Relaxed surfaces of Th2Ni2Pd (P4/mbm)

Miller indices refer to the conventional cell with roughly a = 7.3 Å, c = 3.7 Å. A slab's termination, or an adsorbate's site, needn't be the most stable one. Unless it was free, the lattice is the bulk crystal's, which may come from another functional.

A (201) slab (16 Ni, 8 Pd and 16 Th atoms), relaxed in r2SCAN:
40
Lattice="7.3237 0 0 0 10.41 0 0 0 24.7011" pbc="T T F"
Ni 6.345 2.108 8.149
Th 4.872 4.382 8.136
Ni 4.64 7.313 8.149
Th 6.113 9.587 8.136
Pd 3.679 1.511 8.822
Th 1.294 3.606 8.776
Pd 7.306 6.716 8.822
Th 2.368 8.811 8.776
Ni 0.844 0.673 9.032
Ni 2.818 5.878 9.032
Ni 6.41 4.509 10.346
Ni 4.576 9.714 10.346
Th 6.01 1.734 10.739
Th 4.976 6.939 10.739
Pd 3.667 3.892 10.911
Pd 7.319 9.097 10.911
Th 2.335 0.996 11.413
Th 1.327 6.201 11.413
Ni 0.937 3.366 11.606
Ni 2.725 8.571 11.606
Ni 4.599 2.05 13.095
Ni 6.386 7.255 13.095
Th 5.996 4.42 13.288
Th 4.989 9.625 13.288
Pd 0.005 1.523 13.79
Pd 3.657 6.728 13.79
Th 2.348 3.682 13.962
Th 1.314 8.887 13.962
Ni 2.748 0.906 14.355
Ni 0.914 6.111 14.355
Ni 4.505 4.743 15.669
Ni 6.48 9.948 15.669
Th 4.956 1.81 15.925
Pd 0.018 3.905 15.879
Th 6.03 7.015 15.925
Pd 3.644 9.11 15.879
Th 1.21 1.033 16.565
Ni 2.683 3.307 16.552
Th 2.452 6.238 16.565
Ni 0.979 8.512 16.552

A (211) slab (40 Ni, 20 Pd and 40 Th atoms), relaxed in r2SCAN:
100
Lattice="10.41 0 0 -5.1524 15.5446 0 0 0 27.8808" pbc="T T F"
Pd 1.266 0.354 8.413
Th 1.012 7.002 8.749
Th 3.617 14.804 8.716
Ni -1.72 7.548 8.916
Ni 0.873 15.328 8.903
Ni 4.664 3.736 9.038
Th 6.2 6.225 9.033
Ni -3.161 11.411 9.006
Th -1.61 14.02 8.968
Th 1.795 3.279 9.074
Th 4.389 11.11 9.082
Ni 5.832 13.419 9.315
Ni 9.725 1.944 9.384
Th 6.998 2.395 9.393
Pd -1.069 4.817 9.358
Ni 3.234 5.692 9.4
Ni 1.988 9.707 9.42
Th -0.776 10.16 9.391
Pd 1.576 12.585 9.352
Pd 3.912 1.272 10.219
Pd 6.534 9.007 10.22
Ni 8.485 0.651 11.141
Ni 7.105 4.524 11.101
Th 3.572 7.937 11.109
Ni 0.698 8.403 11.131
Ni -0.654 12.299 11.085
Th 0.938 0.132 11.184
Pd 1.292 5.582 11.407
Th -1.628 7.007 11.444
Pd 3.923 13.352 11.366
Th 1 14.795 11.433
Th -3.41 11.946 11.525
Th 4.35 4.191 11.583
Ni 4.6 10.567 11.745
Ni -1.837 14.429 11.744
Ni 1.966 2.787 11.773
Ni 5.927 6.659 11.758
Th -0.834 3.286 11.873
Th 1.797 11.056 11.876
Pd 6.602 2.182 12.687
Pd -1.183 9.942 12.659
Th 6.206 8.804 13.536
Th 3.58 1.027 13.563
Ni -0.562 5.446 13.627
Ni 3.386 9.322 13.618
Ni 2.067 13.221 13.617
Ni 0.76 1.582 13.679
Th 8.77 0.174 13.903
Pd 3.996 6.5 13.94
Th 0.996 7.926 13.878
Pd -3.785 14.272 13.94
Th 6.996 5.075 14.003
Th -0.778 12.827 13.978
Ni -3.178 11.418 14.202
Ni 4.605 3.678 14.263
Th 1.786 4.196 14.345
Ni -1.856 7.555 14.254
Th 4.412 11.973 14.318
Ni 0.773 15.324 14.264
Pd 9.175 3.058 15.222
Pd 1.39 10.818 15.194
Th 6.195 1.945 16.005
Th -1.584 9.714 16.008
Ni 3.392 2.434 16.136
Ni 2.065 6.341 16.123
Ni 6.026 10.213 16.108
Ni 4.676 14.116 16.137
Th 3.642 8.809 16.298
Th 0.991 1.054 16.356
Th -0.791 5.993 16.437
Th 1.84 13.749 16.448
Pd 6.699 7.419 16.474
Pd -1.084 15.193 16.514
Ni 7.294 4.597 16.75
Ni -0.493 12.349 16.74
Th -3.356 12.868 16.697
Ni 8.645 0.701 16.796
Th 4.42 5.064 16.772
Ni 0.887 8.476 16.78
Pd 1.458 3.993 17.66
Pd 4.08 11.729 17.661
Pd 6.416 0.415 18.529
Th 8.767 2.84 18.489
Ni 6.003 3.293 18.461
Ni 4.757 7.309 18.481
Pd -1.349 8.183 18.523
Th 0.993 10.605 18.488
Ni -1.733 11.056 18.497
Ni -2.993 15.126 18.566
Th 3.603 1.891 18.799
Th 1.792 6.775 18.848
Ni 3.328 9.264 18.842
Th 6.197 9.721 18.807
Ni 0.742 1.589 18.875
Th 4.449 14.525 18.913
Ni -0.698 5.452 18.965
Ni 1.966 13.217 18.977
Th 6.98 5.999 19.132
Th -0.778 13.74 19.165
Pd -3.684 12.647 19.468

A (210) slab (16 Ni, 8 Pd and 16 Th atoms), relaxed in r2SCAN with the first 15 atoms held:
40
Lattice="3.6991 0 0 0 16.3762 0 0 0 28.3201" pbc="T T F"
Th 0 3.159 12.138
Th 0 10.41 12.606
Pd 1.85 13.101 12.723
Th 0 15.792 12.839
Th 0 6.667 13.308
Ni 1.85 4.512 13.925
Ni 1.85 8.623 13.96
Pd 1.85 1.638 14.36
Ni 1.85 11.028 14.761
Ni 1.85 15.139 14.796
Th 0 12.985 15.413
Th 0 3.86 15.882
Pd 1.85 6.55 15.998
Th 0 9.241 16.115
Th 0 0.116 16.583
Pd 1.85 14.6 8.243
Ni 1.85 11.668 8.341
Th 0 9.441 8.872
Ni 1.85 7.283 9.143
Th 0 5.414 9.16
Th 0 0.513 9.334
Pd 1.85 3.137 9.678
Th 0 13.064 9.977
Ni 1.85 10.829 10.592
Ni 1.85 15.106 10.796
Ni 1.85 5.491 11.311
Ni 1.85 1.121 11.44
Pd 1.85 8.244 11.369
Ni 1.85 2.188 17.234
Pd 1.85 11.375 17.358
Ni 1.85 14.17 17.419
Ni 1.85 8.67 18.039
Ni 1.85 4.534 18.216
Th 0 6.609 18.766
Pd 1.85 0.178 19.049
Th 0 2.653 19.301
Ni 1.85 12.447 19.543
Th 0 14.282 19.587
Th 0 10.298 19.812
Ni 1.85 8.339 20.391

A (110) slab (12 Ni, 6 Pd and 12 Th atoms), relaxed in r2SCAN with the first 12 atoms held:
30
Lattice="3.6991 0 0 0 10.3572 0 0 0 30.5746" pbc="T T F"
Ni 1.85 7.768 12.407
Th 0 2.589 12.989
Pd 1.85 0 13.729
Pd 1.85 5.179 13.729
Th 0 7.768 14.469
Ni 1.85 2.589 15.051
Th 0 0.74 16.318
Th 0 4.438 16.318
Ni 1.85 6.5 16.318
Ni 1.85 9.036 16.318
Ni 1.85 2.589 17.586
Th 0 7.768 18.167
Th 0 7.768 7.957
Pd 1.85 5.29 8.819
Pd 1.85 10.246 8.819
Th 0 2.589 9.216
Ni 1.85 7.768 9.846
Ni 1.85 1.382 11.091
Ni 1.85 3.797 11.091
Th 0 5.896 11.177
Th 0 9.639 11.177
Pd 1.85 5.214 18.898
Pd 1.85 10.322 18.898
Th 0 2.589 19.618
Ni 1.85 7.768 20.205
Ni 1.85 1.374 21.283
Ni 1.85 3.805 21.283
Th 0 5.901 21.487
Th 0 9.634 21.487
Ni 1.85 7.768 22.611
